Relaxed structures from a DFT study of Sc in place of Ga paired with Sc in place of Ga at the 180° domain wall on (21-30) in wurtzite GaN

They can include metastable forms and reference structures, such as a clean host or a free molecule. Learned potentials proposed many of the starting structures, and made any amorphous part.

The defect with the wall at one place (Ga106N108Sc2), relaxed in r2SCAN+rVV10:
216
Lattice="10.3488 0 0 0 8.4054 0 -0.0001 2.9988 28.1843" pbc="T T T"
N 2.782 0.243 0.392
N 7.956 0.243 0.39
Ga 4.757 0.26 0.399
Ga 9.931 0.259 0.399
N 0.195 2.028 0.741
Ga 2.17 2.011 0.745
N 5.368 2.029 0.742
Ga 7.343 2.011 0.741
N 2.777 5.657 1.441
N 7.951 5.657 1.438
Ga 9.93 5.661 1.45
Ga 4.756 5.662 1.452
Ga 2.147 7.442 1.746
Ga 7.321 7.441 1.743
N 0.209 7.45 1.756
N 5.383 7.45 1.758
Ga 4.732 2.65 2.444
Ga 9.907 2.65 2.441
N 7.966 2.652 2.446
N 2.792 2.652 2.451
N 0.205 4.44 2.796
Ga 2.147 4.447 2.789
N 5.379 4.441 2.799
Ga 7.321 4.446 2.786
N 2.786 8.052 3.484
Ga 4.732 8.055 3.49
N 7.96 8.052 3.48
Ga 9.907 8.055 3.487
N 0.2 1.447 3.825
Ga 2.147 1.444 3.831
N 5.373 1.447 3.83
Ga 7.32 1.444 3.824
N 2.786 5.047 4.525
Ga 4.732 5.047 4.529
N 7.961 5.047 4.519
Ga 9.907 5.047 4.525
N 0.2 6.847 4.861
Ga 2.149 6.848 4.865
N 5.373 6.847 4.867
Ga 7.323 6.847 4.86
N 7.96 2.051 5.548
N 2.786 2.049 5.559
Ga 4.733 2.048 5.56
Ga 9.908 2.048 5.551
N 0.199 3.846 5.904
Ga 2.147 3.848 5.907
N 5.373 3.847 5.909
Ga 7.321 3.849 5.901
N 2.786 7.449 6.598
Ga 4.733 7.448 6.599
N 7.96 7.448 6.591
Ga 9.909 7.448 6.591
N 0.201 0.843 6.926
Ga 2.148 0.844 6.939
N 5.371 0.843 6.941
Ga 7.318 0.843 6.921
N 2.785 4.449 7.64
Ga 4.733 4.449 7.64
Ga 9.908 4.448 7.633
N 7.96 4.451 7.631
N 0.198 6.248 7.976
Ga 2.147 6.249 7.984
N 5.373 6.249 7.986
Ga 7.322 6.25 7.978
N 7.959 1.449 8.638
Ga 9.906 1.446 8.649
N 2.787 1.447 8.67
Ga 4.733 1.446 8.673
N 0.199 3.24 9.011
Ga 2.147 3.244 9.021
N 5.371 3.246 9.023
Ga 7.319 3.241 9.004
N 2.787 6.851 9.717
Ga 4.735 6.852 9.719
N 7.957 6.856 9.711
Ga 9.909 6.851 9.707
N 0.204 8.654 10.021
Ga 7.321 8.667 10.024
Ga 2.146 8.652 10.051
N 5.369 8.655 10.066
N 7.958 3.847 10.726
Ga 9.905 3.84 10.739
N 2.787 3.844 10.754
Ga 4.734 3.845 10.757
N 0.204 5.631 11.071
Ga 2.146 5.643 11.095
N 5.368 5.649 11.107
Ga 7.319 5.63 11.081
N 7.989 9.319 11.708
Ga 9.926 9.273 11.743
N 2.768 9.262 11.789
Ga 4.713 9.26 11.797
N 0.198 2.665 12.148
Ga 2.142 2.658 12.146
Ga 7.323 2.671 12.123
N 5.372 2.652 12.15
N 7.988 6.131 12.817
N 2.768 6.23 12.838
Ga 4.711 6.238 12.843
Ga 9.923 6.215 12.802
N 0.193 8.023 13.081
Ga 2.146 8.038 13.159
Sc 7.336 8.044 13.183
N 5.268 8.053 13.204
Ga 4.738 3.247 13.892
N 7.956 3.219 13.889
N 2.799 3.257 13.878
Ga 9.904 3.277 13.886
Ga 2.141 5.045 14.244
N 5.379 5.045 14.235
Ga 7.323 5.012 14.244
N 0.202 5.067 14.235
N 2.723 8.646 14.943
Ga 4.688 8.657 14.96
N 7.95 8.665 15.04
Sc 9.999 8.658 14.982
N 5.332 2.041 15.267
Ga 7.324 2.039 15.275
Ga 2.186 2.074 15.26
N 0.224 2.172 15.283
N 2.793 5.646 15.952
N 7.944 5.645 15.96
Ga 9.93 5.638 15.975
Ga 4.763 5.672 15.953
Ga 2.187 7.405 16.343
Ga 7.329 7.417 16.34
N 5.342 7.452 16.322
N 0.23 7.351 16.425
N 2.259 2.645 17.118
N 7.393 2.645 17.113
Ga 0.283 2.681 17.136
Ga 5.421 2.66 17.113
Ga 2.859 4.419 17.46
N 4.832 4.438 17.454
Ga 8.01 4.408 17.465
N 9.981 4.423 17.482
Ga 0.286 8.039 18.214
N 7.403 8.044 18.172
N 2.266 8.059 18.173
Ga 5.424 8.057 18.171
Ga 2.881 9.844 18.474
Ga 8.045 9.832 18.454
N 9.99 9.838 18.468
N 4.815 9.851 18.479
Ga 5.462 5.049 19.165
N 7.4 5.05 19.174
Ga 0.282 5.053 19.173
N 2.226 5.053 19.167
Ga 2.877 6.843 19.523
N 4.815 6.837 19.525
Ga 8.043 6.844 19.521
N 9.984 6.835 19.553
Ga 0.283 10.45 20.21
N 7.412 10.446 20.198
N 2.23 10.451 20.207
Ga 5.466 10.453 20.21
N 4.818 3.845 20.548
Ga 2.87 3.843 20.551
Ga 8.047 3.839 20.551
N 9.994 3.842 20.554
Ga 0.286 7.445 21.27
N 2.232 7.446 21.253
Ga 5.461 7.447 21.253
N 7.405 7.445 21.254
Ga 2.87 9.249 21.589
N 4.82 9.248 21.587
Ga 8.044 9.247 21.586
N 9.994 9.247 21.592
Ga 0.283 4.442 22.284
N 2.232 4.446 22.28
Ga 5.457 4.443 22.28
N 7.406 4.444 22.279
Ga 2.871 6.244 22.632
N 4.819 6.242 22.63
Ga 8.044 6.242 22.631
N 9.992 6.238 22.64
Ga 0.282 9.848 23.325
N 2.232 9.849 23.322
Ga 5.456 9.848 23.322
N 7.406 9.848 23.32
Ga 2.872 3.243 23.659
N 4.819 3.243 23.662
Ga 8.046 3.242 23.659
N 9.993 3.243 23.666
Ga 0.284 6.846 24.363
N 2.231 6.843 24.361
Ga 5.458 6.846 24.358
N 7.405 6.843 24.36
Ga 2.873 8.641 24.698
N 4.819 8.644 24.703
Ga 8.047 8.641 24.696
N 9.993 8.643 24.705
Ga 0.283 3.844 25.399
Ga 5.457 3.844 25.398
N 7.399 3.85 25.388
N 2.225 3.85 25.389
Ga 2.873 5.641 25.745
N 4.813 5.638 25.737
Ga 8.046 5.64 25.744
N 9.987 5.637 25.74
N 2.221 9.246 26.43
N 7.396 9.245 26.428
Ga 0.283 9.254 26.442
Ga 5.458 9.254 26.441
Ga 2.849 11.034 26.736
N 4.828 11.039 26.747
Ga 8.023 11.034 26.735
N 10.002 11.038 26.747
Ga 0.261 6.279 27.445
N 2.237 6.261 27.447
Ga 5.434 6.279 27.444
N 7.41 6.261 27.445
Ga 2.848 8.031 27.788
N 4.822 8.048 27.795
Ga 8.022 8.031 27.786
N 9.997 8.047 27.794

The defect with the wall at one place (Ga106N108Sc2), relaxed in r2SCAN+rVV10:
216
Lattice="10.3488 0 0 0 8.4054 0 -0.0001 2.9988 28.1843" pbc="T T T"
N 2.783 0.243 0.393
N 7.956 0.243 0.391
Ga 4.757 0.26 0.4
Ga 9.931 0.259 0.399
N 0.195 2.028 0.74
Ga 2.17 2.011 0.744
N 5.368 2.029 0.741
Ga 7.343 2.011 0.741
N 2.777 5.657 1.441
N 7.951 5.657 1.439
Ga 4.756 5.661 1.452
Ga 9.93 5.661 1.45
Ga 2.147 7.442 1.746
Ga 7.321 7.441 1.744
N 0.209 7.45 1.756
N 5.383 7.45 1.758
Ga 4.732 2.65 2.444
Ga 9.907 2.65 2.441
N 7.966 2.652 2.446
N 2.792 2.652 2.451
N 0.205 4.44 2.796
Ga 2.148 4.446 2.79
N 5.379 4.44 2.799
Ga 7.322 4.446 2.786
N 2.786 8.052 3.484
Ga 4.732 8.055 3.49
N 7.96 8.052 3.481
Ga 9.907 8.055 3.487
N 0.201 1.447 3.824
Ga 2.147 1.444 3.831
N 5.374 1.447 3.83
Ga 7.321 1.444 3.824
N 2.787 5.046 4.525
Ga 4.733 5.047 4.529
N 7.961 5.047 4.52
Ga 9.908 5.047 4.526
N 0.2 6.846 4.862
Ga 2.149 6.848 4.865
N 5.374 6.847 4.867
Ga 7.323 6.846 4.861
N 7.961 2.05 5.548
N 2.787 2.048 5.559
Ga 4.734 2.047 5.559
Ga 9.909 2.047 5.551
N 0.199 3.845 5.905
Ga 2.148 3.847 5.908
N 5.373 3.846 5.91
Ga 7.322 3.848 5.902
N 2.786 7.448 6.599
Ga 4.734 7.447 6.6
N 7.961 7.447 6.592
Ga 9.91 7.447 6.592
N 0.202 0.842 6.925
Ga 2.148 0.844 6.939
N 5.372 0.843 6.941
Ga 7.319 0.843 6.92
N 2.786 4.448 7.641
Ga 4.734 4.448 7.641
N 7.961 4.45 7.632
Ga 9.909 4.447 7.635
N 0.199 6.247 7.977
Ga 2.147 6.248 7.984
N 5.373 6.248 7.987
Ga 7.323 6.249 7.979
N 7.96 1.449 8.636
Ga 9.907 1.445 8.648
N 2.788 1.446 8.669
Ga 4.734 1.446 8.672
N 0.199 3.239 9.013
Ga 2.148 3.243 9.022
N 5.372 3.245 9.024
Ga 7.321 3.24 9.006
N 2.788 6.849 9.718
Ga 9.91 6.849 9.708
Ga 4.736 6.85 9.72
N 7.958 6.855 9.713
N 0.205 8.652 10.019
Ga 2.147 8.651 10.049
Ga 7.322 8.667 10.022
N 5.37 8.654 10.063
N 7.959 3.846 10.729
Ga 9.906 3.838 10.742
N 2.788 3.843 10.755
Ga 4.735 3.845 10.758
N 0.205 5.629 11.073
Ga 2.147 5.641 11.097
N 5.369 5.649 11.11
Ga 7.32 5.63 11.082
N 7.992 9.319 11.704
Ga 9.926 9.271 11.739
N 2.769 9.261 11.785
Ga 4.712 9.259 11.793
Ga 7.327 2.67 12.129
N 5.375 2.649 12.151
N 0.199 2.661 12.152
Ga 2.145 2.656 12.151
N 7.988 6.132 12.821
N 2.769 6.23 12.842
Ga 4.713 6.234 12.849
Ga 9.925 6.209 12.807
N 0.195 8.02 13.074
Ga 2.149 8.04 13.157
Sc 7.335 8.049 13.18
N 5.267 8.054 13.2
N 2.795 3.248 13.883
Ga 4.739 3.248 13.887
N 7.953 3.21 13.897
Ga 9.906 3.275 13.887
Ga 2.141 5.042 14.24
N 5.373 5.047 14.244
Ga 7.322 5.009 14.238
N 0.197 5.068 14.245
N 2.72 8.653 14.938
Ga 4.69 8.649 14.952
N 7.947 8.67 15.034
Sc 10 8.651 14.97
N 5.355 2.042 15.287
Ga 7.303 2.047 15.322
Ga 2.163 2.084 15.3
N 0.242 2.174 15.313
N 2.8 5.628 15.979
Ga 4.736 5.646 15.991
N 7.962 5.633 15.978
Ga 9.906 5.618 16.012
Ga 2.185 7.41 16.328
N 5.334 7.441 16.311
Ga 7.326 7.422 16.325
N 0.222 7.349 16.411
N 2.792 2.667 17.016
Ga 4.76 2.684 17.008
N 7.949 2.666 17.024
Ga 9.927 2.691 17.03
N 0.191 4.443 17.39
Ga 2.164 4.432 17.356
Ga 7.342 4.435 17.359
N 5.371 4.453 17.358
Ga 0.282 8.041 18.199
N 7.394 8.034 18.161
N 2.259 8.053 18.161
Ga 5.42 8.061 18.155
Ga 2.858 9.824 18.501
N 4.833 9.84 18.494
Ga 8.018 9.803 18.497
N 9.996 9.818 18.495
Ga 0.263 5.064 19.22
N 2.243 5.059 19.196
Ga 5.435 5.059 19.205
N 7.415 5.054 19.197
Ga 2.876 6.84 19.515
N 4.811 6.847 19.52
Ga 8.042 6.837 19.515
N 9.98 6.844 19.549
Ga 0.283 10.449 20.202
N 7.404 10.45 20.208
N 2.226 10.456 20.208
Ga 5.463 10.452 20.202
Ga 2.87 3.846 20.545
Ga 8.046 3.841 20.544
N 4.813 3.838 20.552
N 9.988 3.835 20.559
N 2.232 7.451 21.249
N 7.405 7.449 21.25
Ga 0.285 7.452 21.269
Ga 5.461 7.453 21.252
Ga 2.87 9.249 21.591
Ga 8.046 9.246 21.593
N 4.818 9.252 21.588
N 9.993 9.252 21.595
Ga 0.284 4.442 22.289
N 2.231 4.445 22.281
Ga 5.459 4.444 22.284
N 7.406 4.443 22.279
Ga 2.869 6.245 22.627
N 4.818 6.244 22.625
Ga 8.043 6.243 22.627
N 9.992 6.24 22.635
Ga 0.282 9.85 23.326
Ga 5.456 9.849 23.322
N 7.405 9.85 23.322
N 2.231 9.851 23.322
Ga 2.872 3.245 23.66
N 4.818 3.244 23.663
Ga 8.046 3.244 23.66
N 9.992 3.244 23.667
Ga 0.283 6.846 24.361
N 2.231 6.844 24.358
Ga 5.457 6.847 24.355
N 7.404 6.843 24.357
Ga 2.872 8.642 24.698
N 4.818 8.644 24.703
Ga 8.046 8.641 24.697
N 9.993 8.644 24.705
Ga 0.283 3.844 25.401
Ga 5.457 3.844 25.398
N 2.225 3.851 25.39
N 7.399 3.85 25.389
Ga 2.872 5.642 25.743
N 4.813 5.64 25.735
Ga 8.046 5.641 25.742
N 9.987 5.639 25.739
N 2.221 9.246 26.43
N 7.395 9.246 26.429
Ga 0.283 9.254 26.442
Ga 5.457 9.254 26.441
Ga 2.849 11.035 26.736
N 4.828 11.039 26.747
Ga 8.023 11.034 26.735
N 10.002 11.038 26.747
Ga 0.261 6.279 27.444
N 2.237 6.262 27.446
Ga 5.434 6.28 27.443
N 7.41 6.262 27.444
Ga 2.848 8.031 27.788
N 4.822 8.048 27.795
Ga 8.022 8.031 27.787
N 9.997 8.047 27.795
